Relaxed point defects in Ir3Si5 (P21/c)

Each is one defect in a periodic cell, named by the atoms that it adds and removes. Nearby atoms may have rearranged, and its site needn't be the most stable one. Unless it was free, the lattice is the bulk crystal's, which may come from another functional.

Cr in place of one Ir atom (CrIr47Si80, atomic moments summing to 2.4 μB), loosely relaxed in r2SCAN:
128
Lattice="-5.1598 0 10.3474 -12.8536 0 0.0011 0 -14.2235 0" pbc="T T T"
Ir -1.486 -9.481 0.135
Ir -7.937 -9.436 0.068
Si -10.635 -0.89 0.089
Si -4.21 -0.893 0.086
Si -7.244 -4.867 0.708
Si -0.817 -4.863 0.71
Si -8.463 -7.25 0.792
Si -2.022 -7.26 0.792
Si -6.584 -12.094 0.945
Si -13.016 -12.072 0.967
Ir -10.657 -12.824 1.139
Ir -10.594 -8.435 1.082
Ir -4.164 -8.433 1.079
Si -7.874 -1.607 1.126
Si -1.449 -1.602 1.127
Ir -4.247 -12.827 1.151
Ir -12.017 -2.362 1.377
Ir -5.592 -2.367 1.378
Si -9.611 -10.641 1.485
Si -3.273 -10.632 1.464
Si -11.595 -6.3 1.713
Si -5.16 -6.297 1.716
Si -6.441 -8.659 1.791
Si -12.86 -8.648 1.853
Si -10.295 -3.987 2.007
Si -3.865 -3.984 2.005
Si -12.248 -0.165 2.117
Si -5.819 -0.174 2.127
Ir -8.109 -13.604 2.355
Ir -1.689 -13.606 2.359
Ir -7.998 -3.589 2.527
Ir -1.574 -3.578 2.527
Cr -13.903 -10.689 2.629
Ir -7.422 -10.698 2.653
Ir -7.306 -6.491 2.824
Ir -13.753 -6.45 2.816
Si -11.561 -11.079 3.139
Si -9.6 -7.276 3.058
Si -3.173 -7.287 3.068
Si -5.141 -11.097 3.195
Si -8.98 -1.552 3.395
Si -2.552 -1.549 3.394
Si -10.263 -13.406 3.46
Si -3.839 -13.42 3.471
Si -12.227 -3.521 3.684
Si -5.8 -3.53 3.689
Ir -9.825 -9.471 3.8
Ir -3.366 -9.508 3.798
Si -13.96 -8.695 4.028
Ir -11.174 -5.702 4.026
Ir -4.749 -5.712 4.03
Si -7.547 -8.717 4.058
Ir -11.252 -1.316 4.102
Ir -4.827 -1.329 4.108
Si -8.835 -4.974 4.24
Si -2.415 -4.964 4.238
Si -13.392 -0.143 4.387
Si -6.962 -0.149 4.389
Si -14.65 -11.993 4.458
Si -8.183 -11.986 4.467
Si -11.206 -7.995 5.09
Si -4.778 -8.01 5.09
Ir -13.9 -2.334 5.113
Ir -7.479 -2.337 5.112
Ir -10.535 -11.877 5.234
Ir -4.139 -11.891 5.249
Si -13.218 -6.211 5.261
Si -6.785 -6.218 5.27
Si -9.832 -2.23 5.88
Si -3.4 -2.238 5.882
Si -11.052 -14.066 5.956
Si -4.63 -14.083 5.966
Si -15.585 -9.241 6.124
Si -9.157 -9.24 6.119
Ir -13.188 -12.889 6.246
Ir -6.764 -12.899 6.248
Ir -13.251 -8.504 6.32
Ir -6.819 -8.508 6.333
Si -10.449 -5.496 6.301
Si -4.025 -5.499 6.305
Ir -14.597 -4.741 6.557
Ir -8.166 -4.746 6.557
Si -12.203 -10.688 6.666
Si -5.789 -10.693 6.676
Si -9.035 -12.663 6.949
Si -14.178 -0.801 6.88
Si -7.751 -0.806 6.882
Si -15.464 -12.668 6.952
Si -12.875 -3.112 7.179
Si -6.449 -3.114 7.182
Si -14.828 -6.934 7.299
Si -8.394 -6.938 7.302
Ir -10.69 -7.725 7.528
Ir -4.268 -7.727 7.535
Ir -10.577 -3.517 7.701
Ir -4.153 -3.519 7.703
Ir -16.434 -10.63 7.827
Ir -10 -10.624 7.825
Ir -16.324 -0.617 7.994
Ir -9.901 -0.612 7.991
Si -12.191 -14.04 8.221
Si -5.764 -14.049 8.23
Si -14.136 -10.232 8.348
Si -7.704 -10.218 8.373
Si -12.84 -7.911 8.637
Si -11.556 -5.551 8.568
Si -5.13 -5.556 8.571
Si -6.407 -7.935 8.666
Si -14.807 -3.578 8.861
Si -8.377 -3.586 8.86
Ir -5.995 -11.857 8.969
Ir -12.41 -11.849 8.974
Si -16.57 -12.615 9.228
Si -10.13 -12.613 9.222
Ir -13.758 -1.397 9.195
Ir -7.335 -1.404 9.194
Ir -13.827 -5.781 9.281
Ir -7.398 -5.793 9.283
Si -11.42 -2.125 9.406
Si -4.995 -2.128 9.409
Si -10.753 -9.335 9.636
Si -15.963 -6.961 9.567
Si -9.535 -6.962 9.563
Si -17.168 -9.348 9.653
Si -13.79 -13.328 10.257
Si -7.358 -13.336 10.268
Ir -16.479 -4.773 10.287
Ir -10.052 -4.777 10.286

Cr in place of one Ir atom (CrIr95Si160, charge -2, atomic moments summing to 0.9 μB), relaxed in r2SCAN:
256
Lattice="-11.5866 0 10.348 14.1206 0 10.3457 1.267 14.2235 10.3469" pbc="T T T"
Ir -1.695 0.606 2.353
Si 1.278 3.145 3.175
Si 2.583 0.809 3.463
Si -1.757 2.252 4.466
Ir 2.317 2.335 5.234
Si -4.625 0.146 5.963
Si 1.801 0.147 5.962
Si 3.672 4.993 6.112
Ir -0.335 1.326 6.245
Ir 6.09 1.327 6.243
Ir -0.41 5.695 6.335
Si 0.643 3.528 6.658
Si -2.606 1.555 6.95
Si 3.818 1.554 6.952
Ir 2.155 6.495 7.53
Ir -3.585 3.589 7.819
Ir 2.843 3.59 7.82
Si -5.767 0.169 8.225
Si 0.662 0.169 8.227
Si 7.088 0.172 8.224
Si -1.286 3.992 8.336
Si 5.138 3.99 8.339
Si 0.005 6.305 8.636
Si 1.29 8.665 8.565
Ir -5.997 2.36 8.969
Ir 0.431 2.361 8.974
Ir 6.859 2.363 8.971
Si -3.709 1.61 9.22
Si 2.717 1.609 9.223
Si 9.146 1.612 9.221
Ir -0.978 8.439 9.282
Si 1.424 12.095 9.404
Si -4.336 4.876 9.637
Si 2.085 4.874 9.639
Si 8.515 4.868 9.643
Si -3.116 7.259 9.555
Si 3.308 7.257 9.56
Si -7.374 0.888 10.259
Si -0.945 0.885 10.26
Si 5.48 0.89 10.259
Si 11.909 0.894 10.26
Ir 2.795 9.446 10.289
Ir -6.685 4.768 10.407
Ir -0.266 4.771 10.409
Ir 6.155 4.77 10.407
Si -0.778 6.962 11.134
Si 5.649 6.96 11.137
Si 0.442 9.347 11.054
Si -5.326 2.127 11.29
Si 1.101 2.124 11.292
Si 7.529 2.125 11.293
Ir -2.916 5.782 11.416
Ir 3.508 5.781 11.418
Ir 9.922 5.767 11.413
Ir -9.411 1.398 11.496
Ir -2.986 1.399 11.499
Ir 3.441 1.4 11.5
Ir 9.866 1.396 11.498
Si -0.19 12.609 11.475
Ir 2.097 11.856 11.725
Si -8.372 3.583 11.835
Si -1.938 3.58 11.835
Si 4.486 3.58 11.837
Si 10.914 3.585 11.838
Si -5.188 5.556 12.123
Si 1.237 5.555 12.125
Si 7.665 5.551 12.123
Si -3.906 7.915 12.054
Si 2.521 7.915 12.058
Si 8.965 7.899 12.064
Si -2.608 10.231 12.351
Si 3.818 10.231 12.352
Si 1.866 14.051 12.469
Ir -6.851 0.613 12.702
Ir -0.424 0.622 12.701
Ir 6 0.611 12.701
Ir -0.313 10.629 12.876
Ir 6.112 10.628 12.877
Ir -6.166 3.521 12.996
Ir 0.261 3.522 12.996
Ir 6.683 3.518 12.996
Ir 13.11 3.52 12.994
Ir -6.051 7.722 13.164
Ir 0.373 7.723 13.17
Ir 6.796 7.722 13.167
Si -8.363 6.945 13.384
Si -1.921 6.936 13.397
Si 4.506 6.936 13.399
Si 11.006 6.957 13.389
Si -3.869 3.122 13.519
Si 2.557 3.12 13.521
Si 8.987 3.135 13.519
Si -1.291 12.666 13.745
Si 5.136 12.666 13.745
Si -2.57 0.799 13.814
Si 3.851 0.795 13.816
Si 10.282 0.806 13.814
Si -4.541 10.69 14.033
Si 1.887 10.693 14.035
Si 8.317 10.689 14.035
Ir -2.148 4.745 14.147
Ir 4.277 4.745 14.149
Ir 10.703 4.749 14.139
Ir -8.577 4.751 14.146
Si -6.298 5.507 14.393
Si 0.139 5.499 14.399
Si 6.566 5.499 14.396
Si 12.995 5.58 14.356
Ir -3.493 8.51 14.372
Ir 2.932 8.511 14.375
Ir 9.35 8.507 14.374
Ir -3.562 12.892 14.455
Ir 2.865 12.895 14.45
Si -7.583 9.233 14.579
Si -1.154 9.235 14.581
Si 5.273 9.232 14.583
Si 0.725 14.077 14.734
Si 7.154 14.074 14.734
Si -6.921 2.238 14.815
Si -0.493 2.234 14.814
Si 5.932 2.233 14.816
Si -9.98 6.228 15.42
Si -3.528 6.218 15.435
Si 2.902 6.22 15.438
Si 9.335 6.224 15.421
Si 13.703 7.985 15.548
Ir -6.214 11.884 15.461
Ir 0.214 11.887 15.461
Ir 6.64 11.886 15.462
Ir -2.846 2.333 15.581
Ir 3.58 2.332 15.583
Ir 10.007 2.335 15.583
Si -5.536 8.002 15.608
Si 0.894 8.002 15.615
Si 7.326 8 15.612
Si -2.137 11.983 16.232
Si 4.286 11.986 16.229
Si 10.723 11.97 16.222
Si -3.357 0.143 16.311
Si 3.065 0.141 16.308
Si 11.382 4.982 16.449
Si -1.475 4.989 16.467
Si 4.949 4.988 16.468
Ir 0.931 1.329 16.591
Ir 7.356 1.324 16.591
Si -9.202 8.722 16.639
Si 10.1 8.727 16.633
Ir -5.566 5.709 16.67
Ir 0.864 5.712 16.674
Ir 7.29 5.707 16.671
Si -2.77 8.718 16.652
Si 3.652 8.721 16.658
Ir -6.905 9.474 16.902
Ir -0.486 9.475 16.895
Ir 5.943 9.475 16.897
Ir 12.37 9.486 16.91
Si -4.517 3.529 17.009
Si 1.907 3.531 17.014
Si 8.337 3.529 17.007
Si -6.488 13.415 17.23
Si -0.057 13.416 17.232
Si 6.367 13.417 17.23
Si -1.339 1.555 17.299
Si 5.085 1.556 17.301
Si -5.187 11.095 17.525
Si 1.236 11.095 17.529
Si 7.664 11.096 17.527
Si -7.141 7.285 17.645
Si 12.149 7.289 17.633
Si -0.708 7.285 17.657
Si 5.716 7.284 17.65
Ir -3.005 6.496 17.876
Ir 3.423 6.499 17.877
Ir 9.852 6.495 17.874
Ir 3.534 10.702 18.047
Ir -9.315 10.7 18.051
Ir -2.891 10.698 18.051
Ir 9.959 10.705 18.051
Ir -2.318 3.589 18.166
Ir 4.107 3.592 18.17
Ir -2.206 13.605 18.343
Ir 4.221 13.608 18.344
Ir 10.648 13.61 18.344
Si 1.926 0.174 18.572
Si -0.023 4 18.704
Si 6.404 3.991 18.692
Si -3.863 8.66 18.929
Si 2.554 8.674 18.948
Si 8.99 8.664 18.908
Si -5.151 6.304 18.987
Si 1.275 6.308 19.002
Si 7.706 6.305 18.986
Si -7.118 10.637 19.208
Si -0.683 10.629 19.221
Si 5.736 10.639 19.211
Si 12.165 10.641 19.2
Ir 1.699 2.366 19.317
Ir -6.073 12.818 19.547
Ir 0.357 12.819 19.545
Ir 6.783 12.824 19.545
Ir 13.208 12.823 19.545
Si 3.981 1.612 19.57
Ir -6.138 8.436 19.629
Ir 0.282 8.427 19.631
Ir 6.721 8.437 19.624
Si -3.731 12.091 19.755
Si 2.697 12.079 19.765
Si 9.122 12.097 19.754
Si -1.842 7.251 19.921
Si 4.573 7.266 19.917
Si 3.347 4.873 20.004
Ir -2.363 9.446 20.642
Ir 10.49 9.449 20.633
Ir 4.082 9.463 20.631
Ir 0.997 4.772 20.761
Si -8.113 13.329 20.786
Si -1.682 13.325 20.786
Si 4.743 13.327 20.789
Si 11.171 13.331 20.785
Si -4.71 9.339 21.41
Si 8.136 9.344 21.397
Si 0.52 6.978 21.544
Si 6.907 6.958 21.48
Si 1.723 9.26 21.474
Si 2.366 2.141 21.643
Ir 4.782 5.777 21.755
Si -5.347 12.607 21.824
Si 1.079 12.598 21.826
Si 7.503 12.605 21.822
Ir -3.063 11.856 22.073
Ir 3.373 11.858 22.078
Ir 9.794 11.858 22.073
Si 3.722 7.906 22.405
Si 2.478 5.63 22.506
Si -1.341 10.218 22.717
Si 5.08 10.203 22.711
Si -3.291 14.047 22.82
Si 3.132 14.045 22.819
Si 9.562 14.048 22.82
Ir 0.947 10.638 23.228
Ir 7.387 10.627 23.22
Cr 1.662 7.775 23.517
Si -0.026 12.664 24.089
Si 6.396 12.653 24.085
Si 3.127 10.661 24.372
Ir 4.208 8.511 24.721
Ir -2.298 12.894 24.803
Ir 4.13 12.887 24.8
Si 0.157 9.166 24.901
Si 1.994 14.074 25.08
Si 8.418 14.071 25.08
Ir 1.483 11.891 25.809
Si 5.553 11.978 26.572
Si 1.209 13.416 27.577
Si 2.51 11.095 27.862
Ir 5.487 13.606 28.69
